Relaxed point defects in Li7BiS2 (I41md)

Each is one defect in a periodic cell, named by the atoms that it adds and removes. Nearby atoms may have rearranged, and its site needn't be the most stable one. Unless it was free, the lattice is the bulk crystal's, which may come from another functional.

One S vacancy (Bi8Li56S15), relaxed in r2SCAN+rVV10:
79
Lattice="-7.8799 7.8799 0 7.8799 7.8799 0 0 -23.6397 -10.7888" pbc="T T T"
Li -3.936 -11.815 -10.682
Li 3.936 -11.815 -10.682
Li -5.13 -15.748 -10.631
Li 5.13 -15.748 -10.631
Li -2.738 -15.744 -10.511
Li 2.738 -15.744 -10.511
Li -1.545 -18.285 -10.27
Li 1.545 -18.285 -10.27
Li -6.336 -13.239 -10.288
Li -1.555 -13.213 -10.262
Li 1.555 -13.213 -10.262
Li 6.336 -13.239 -10.288
Li -1.52 -10.357 -10.258
Li 1.52 -10.357 -10.258
S -3.963 -13.876 -9.482
S 3.963 -13.876 -9.482
S -3.928 -9.742 -9.497
S 3.928 -9.742 -9.497
Bi 0 -11.779 -8.128
Li 0 -7.141 -8.138
Bi 0 -4.018 -8.138
Li -3.917 -7.873 -7.965
Li 3.917 -7.873 -7.965
Li 0 -16.987 -7.874
Li 0 -14.557 -7.847
Li -2.551 -13.349 -7.574
Li 2.551 -13.349 -7.574
Li -5.342 -10.3 -7.587
Li 5.342 -10.3 -7.587
Li -2.486 -10.211 -7.602
Li 2.486 -10.211 -7.602
Li -2.432 -5.533 -7.564
Li 2.432 -5.533 -7.564
S -6.001 -7.897 -6.8
S 6.001 -7.897 -6.8
S -1.877 -7.857 -6.696
S 1.877 -7.857 -6.696
Li 0 -9.382 -6.554
Bi -3.962 -3.926 -5.451
Bi 3.962 -3.926 -5.451
Li 0 -0.05 -5.288
Li -6.681 -3.95 -5.194
Li -1.219 -4.003 -5.215
Li 1.219 -4.003 -5.215
Li 6.681 -3.95 -5.194
Li 0 -7.272 -5.067
Li -2.738 -6.494 -4.918
Li 2.738 -6.494 -4.918
Li -2.384 -1.447 -4.889
Li 2.384 -1.447 -4.889
Li -2.292 1.408 -4.881
Li 2.292 1.408 -4.881
Li -5.479 -1.382 -4.823
Li 5.479 -1.382 -4.823
S 0 5.873 -4.159
S 0 -2.146 -4.139
S 0 2.07 -4.122
Bi -3.896 0.005 -2.733
Bi 3.896 0.005 -2.733
Li 0 -4.008 -2.633
Li 0 3.966 -2.61
Li -3.939 2.773 -2.531
Li 3.939 2.773 -2.531
Li -3.953 5.149 -2.461
Li 3.953 5.149 -2.461
Li -1.389 -1.587 -2.205
Li 1.389 -1.587 -2.205
Li -1.406 1.571 -2.191
Li 1.406 1.571 -2.191
Li -1.423 6.373 -2.181
Li 1.423 6.373 -2.181
Li -1.467 9.43 -2.194
Li 1.467 9.43 -2.194
S -5.829 3.936 -1.404
S 5.829 3.936 -1.404
S -2.06 3.969 -1.418
S 2.06 3.969 -1.418
Bi 0 0.015 -0.171
Bi 0 7.901 -0.067
